Relaxed structures: I4/mmm WSi2(001) on Pa-3 PdAs2(100)

13 cells of WSi2(001) on 4 of PdAs2(100), with [2-30] along [010]; the film is strained by +4.1% and +4.1% in the plane and −1.4% along its normal. The learned potential PET-MAD placed the film on the substrate, for up to three pairs of terminations. DFT then relaxed up to 6 Å on each side of the interface, with the rest of the substrate held and the rest of the film rigid, and the same atoms of each slab alone.

The interface (64 As, 32 Pd, 78 Si and 39 W atoms), relaxed in r2SCAN+rVV10:
213
Lattice="12.0201 0 0 0 12.0201 0 0 0 35.84" pbc="T T F"
As 5.234 0.868 6.813
As 11.244 0.868 6.813
As 3.777 3.872 6.811
As 9.787 3.872 6.811
As 5.234 6.878 6.813
As 11.244 6.878 6.813
As 3.777 9.882 6.811
As 9.787 9.882 6.811
Pd 3.049 0.061 7.565
Pd 9.059 0.061 7.565
Pd 5.965 3.07 7.563
Pd 11.975 3.07 7.563
Pd 3.049 6.071 7.565
Pd 9.059 6.071 7.565
Pd 5.965 9.08 7.563
Pd 11.975 9.08 7.563
As 2.318 2.389 8.038
As 8.328 2.389 8.038
As 0.685 5.396 8.038
As 6.695 5.396 8.038
As 2.318 8.399 8.038
As 8.328 8.399 8.038
As 0.685 11.406 8.038
As 6.695 11.406 8.038
As 5.302 2.295 9.795
As 11.312 2.295 9.795
As 3.713 5.301 9.798
As 9.723 5.301 9.798
As 5.302 8.305 9.795
As 11.312 8.305 9.795
As 3.713 11.311 9.798
As 9.723 11.311 9.798
Pd 2.995 2.997 10.466
Pd 9.005 2.997 10.466
Pd 0.011 6.003 10.469
Pd 6.021 6.003 10.469
Pd 2.995 9.007 10.466
Pd 9.005 9.007 10.466
Pd 0.011 12.013 10.469
Pd 6.021 12.013 10.469
As 0.71 3.709 11.149
As 6.72 3.709 11.149
As 0.71 9.719 11.149
As 6.72 9.719 11.149
As 2.297 0.705 11.15
As 8.307 0.705 11.15
As 2.297 6.715 11.15
As 8.307 6.715 11.15
As 5.325 0.72 12.792
As 11.332 0.697 12.776
As 3.746 3.712 12.754
As 9.719 3.678 12.809
As 11.343 6.638 12.779
As 5.339 6.689 12.773
As 3.681 9.71 12.799
As 9.71 9.683 12.758
Pd 3.023 5.999 13.443
Pd 12.013 8.935 13.425
Pd 5.978 9.007 13.446
Pd 3.028 12.015 13.39
Pd 9.016 12.006 13.433
Pd 0.026 2.993 13.486
Pd 6.06 3.017 13.493
Pd 9.043 5.963 13.512
As 0.766 11.243 14.012
As 2.372 2.284 14.112
As 2.3 8.279 14.146
As 8.287 8.254 14.065
As 6.685 11.322 14.139
As 8.356 2.296 14.235
As 0.733 5.267 14.151
As 6.725 5.309 14.2
As 9.783 11.227 15.649
As 3.747 5.297 15.75
As 11.299 8.107 15.733
As 5.213 8.343 15.777
As 5.407 2.309 15.856
As 11.393 2.296 15.862
As 9.771 5.265 15.981
Pd 0.004 11.979 16.23
Pd 9.066 8.951 16.301
Pd 3.125 3.031 16.454
Pd 5.928 6.111 16.479
Pd 6.144 0.074 16.603
Pd 0.131 5.86 16.56
Pd 2.879 8.859 16.567
Pd 9.184 2.956 16.736
As 3.886 11.111 16.701
As 2.192 0.805 16.845
As 0.599 9.713 16.9
As 6.86 9.745 16.88
As 8.448 0.664 16.994
As 0.874 3.583 17.338
As 8.261 6.798 17.275
As 2.409 6.517 17.365
As 6.446 3.932 17.456
Si 10.567 2.728 18.91
Si 3.403 3.543 18.883
Si 5.273 6.49 18.869
Si 6.081 1.577 18.954
Si 8.197 4.446 19.014
Si 0.396 5.639 18.961
Si 9.894 7.436 18.991
Si 2.569 8.51 18.987
Si 11.714 10.138 19.035
Si 1.476 0.839 19.072
Si 7.081 9.148 19.093
Si 4.215 10.999 19.057
Si 8.951 11.877 19.097
W 0.959 3.196 20.067
W 5.715 4.076 20.126
W 2.893 5.957 20.062
W 11.207 0.399 20.214
W 7.583 6.856 20.165
W 9.405 9.645 20.23
W 3.816 1.317 20.25
W 8.409 2.19 20.256
W 10.294 5.028 20.281
W 0.15 7.849 20.254
W 4.771 8.739 20.255
W 1.963 10.628 20.325
W 6.59 11.443 20.276
Si 3.379 3.683 21.408
Si 5.228 6.365 21.413
Si 1.494 0.916 21.514
Si 6.111 1.79 21.474
Si 10.749 2.723 21.461
Si 7.963 4.529 21.485
Si 0.62 5.504 21.453
Si 9.859 7.314 21.491
Si 2.446 8.25 21.479
Si 7.086 9.156 21.53
Si 11.695 10.137 21.519
Si 4.29 11.037 21.533
Si 8.895 11.94 21.531
Si 2.918 5.95 22.748
Si 11.217 0.412 22.778
Si 3.828 1.34 22.78
Si 8.447 2.252 22.786
Si 1.049 3.195 22.758
Si 5.668 4.096 22.756
Si 10.303 5.018 22.79
Si 7.527 6.859 22.767
Si 0.133 7.796 22.783
Si 4.752 8.707 22.784
Si 9.385 9.635 22.789
Si 1.984 10.573 22.811
Si 6.591 11.497 22.796
W 1.516 0.863 24.06
W 6.139 1.788 24.06
W 10.762 2.712 24.06
W 3.365 3.637 24.06
W 7.988 4.561 24.06
W 0.591 5.486 24.06
W 5.215 6.411 24.06
W 9.838 7.335 24.06
W 2.441 8.26 24.06
W 7.064 9.184 24.06
W 11.687 10.109 24.06
W 4.29 11.034 24.06
W 8.913 11.958 24.06
Si 11.226 0.4 25.319
Si 3.829 1.324 25.319
Si 8.452 2.249 25.319
Si 1.055 3.174 25.319
Si 5.678 4.098 25.319
Si 10.301 5.023 25.319
Si 2.904 5.947 25.319
Si 7.527 6.872 25.319
Si 0.13 7.797 25.319
Si 4.753 8.721 25.319
Si 9.376 9.646 25.319
Si 1.979 10.571 25.319
Si 6.603 11.495 25.319
Si 1.515 0.86 26.598
Si 6.138 1.784 26.598
Si 10.761 2.709 26.598
Si 3.364 3.634 26.598
Si 7.988 4.558 26.598
Si 0.591 5.483 26.598
Si 5.214 6.407 26.598
Si 9.837 7.332 26.598
Si 2.44 8.257 26.598
Si 7.063 9.181 26.598
Si 11.686 10.106 26.598
Si 4.289 11.03 26.598
Si 8.912 11.955 26.598
W 11.221 0.397 27.869
W 3.824 1.321 27.869
W 8.447 2.246 27.869
W 1.05 3.171 27.869
W 5.673 4.095 27.869
W 10.296 5.02 27.869
W 2.899 5.944 27.869
W 7.522 6.869 27.869
W 0.125 7.794 27.869
W 4.748 8.718 27.869
W 9.371 9.643 27.869
W 1.974 10.568 27.869
W 6.598 11.492 27.869
Si 1.516 0.859 29.041
Si 6.139 1.783 29.041
Si 10.762 2.708 29.041
Si 3.365 3.632 29.041
Si 7.988 4.557 29.041
Si 0.591 5.482 29.041
Si 5.214 6.406 29.041
Si 9.837 7.331 29.041
Si 2.44 8.255 29.041
Si 7.063 9.18 29.041
Si 11.686 10.105 29.041
Si 4.289 11.029 29.041
Si 8.912 11.954 29.041

The strained slab of I4/mmm WSi2(001) alone (78 Si and 39 W atoms), relaxed in r2SCAN+rVV10:
117
Lattice="12.0201 0 0 0 12.0201 0 0 0 23.04" pbc="T T F"
Si 1.541 0.875 6.526
Si 6.164 1.799 6.526
Si 10.787 2.724 6.526
Si 3.39 3.649 6.526
Si 8.013 4.573 6.526
Si 0.616 5.498 6.526
Si 5.239 6.422 6.526
Si 9.863 7.347 6.526
Si 2.466 8.272 6.526
Si 7.089 9.196 6.526
Si 11.712 10.121 6.526
Si 4.315 11.046 6.526
Si 8.938 11.97 6.526
W 11.249 0.413 7.695
W 3.853 1.337 7.695
W 8.476 2.262 7.695
W 1.079 3.186 7.695
W 5.702 4.111 7.695
W 10.325 5.036 7.695
W 2.928 5.96 7.695
W 7.551 6.885 7.695
W 0.154 7.809 7.695
W 4.777 8.734 7.695
W 9.4 9.659 7.695
W 2.003 10.583 7.695
W 6.626 11.508 7.695
Si 1.541 0.875 8.968
Si 6.165 1.8 8.968
Si 10.788 2.724 8.968
Si 3.391 3.649 8.968
Si 8.014 4.573 8.968
Si 0.617 5.498 8.968
Si 5.24 6.423 8.968
Si 9.863 7.347 8.968
Si 2.466 8.272 8.968
Si 7.089 9.196 8.968
Si 11.712 10.121 8.968
Si 4.315 11.046 8.968
Si 8.938 11.97 8.968
Si 11.249 0.413 10.235
Si 3.852 1.338 10.235
Si 8.475 2.262 10.235
Si 1.078 3.187 10.235
Si 5.702 4.112 10.235
Si 10.325 5.036 10.235
Si 2.928 5.961 10.235
Si 7.551 6.886 10.235
Si 0.154 7.81 10.235
Si 4.777 8.735 10.235
Si 9.4 9.659 10.235
Si 2.003 10.584 10.235
Si 6.626 11.509 10.235
W 1.54 0.876 11.523
W 6.164 1.8 11.523
W 10.787 2.725 11.523
W 3.39 3.65 11.523
W 8.013 4.574 11.523
W 0.616 5.499 11.523
W 5.239 6.423 11.523
W 9.862 7.348 11.523
W 2.465 8.273 11.523
W 7.088 9.197 11.523
W 11.711 10.122 11.523
W 4.314 11.047 11.523
W 8.938 11.971 11.523
Si 11.25 0.413 12.783
Si 3.853 1.337 12.783
Si 8.476 2.262 12.783
Si 1.079 3.187 12.783
Si 5.702 4.111 12.783
Si 10.325 5.036 12.783
Si 2.929 5.96 12.783
Si 7.552 6.885 12.783
Si 0.155 7.81 12.783
Si 4.778 8.734 12.783
Si 9.401 9.659 12.783
Si 2.004 10.584 12.783
Si 6.627 11.508 12.783
Si 1.54 0.873 14.061
Si 6.163 1.797 14.061
Si 10.786 2.722 14.061
Si 3.389 3.646 14.061
Si 8.012 4.571 14.061
Si 0.615 5.496 14.061
Si 5.238 6.42 14.061
Si 9.861 7.345 14.061
Si 2.464 8.27 14.061
Si 7.087 9.194 14.061
Si 11.71 10.119 14.061
Si 4.314 11.043 14.061
Si 8.937 11.968 14.061
W 11.245 0.41 15.332
W 3.848 1.334 15.332
W 8.471 2.259 15.332
W 1.074 3.183 15.332
W 5.697 4.108 15.332
W 10.32 5.033 15.332
W 2.924 5.957 15.332
W 7.547 6.882 15.332
W 0.15 7.807 15.332
W 4.773 8.731 15.332
W 9.396 9.656 15.332
W 1.999 10.58 15.332
W 6.622 11.505 15.332
Si 1.54 0.871 16.505
Si 6.163 1.796 16.505
Si 10.786 2.721 16.505
Si 3.389 3.645 16.505
Si 8.012 4.57 16.505
Si 0.615 5.495 16.505
Si 5.239 6.419 16.505
Si 9.862 7.344 16.505
Si 2.465 8.268 16.505
Si 7.088 9.193 16.505
Si 11.711 10.118 16.505
Si 4.314 11.042 16.505
Si 8.937 11.967 16.505
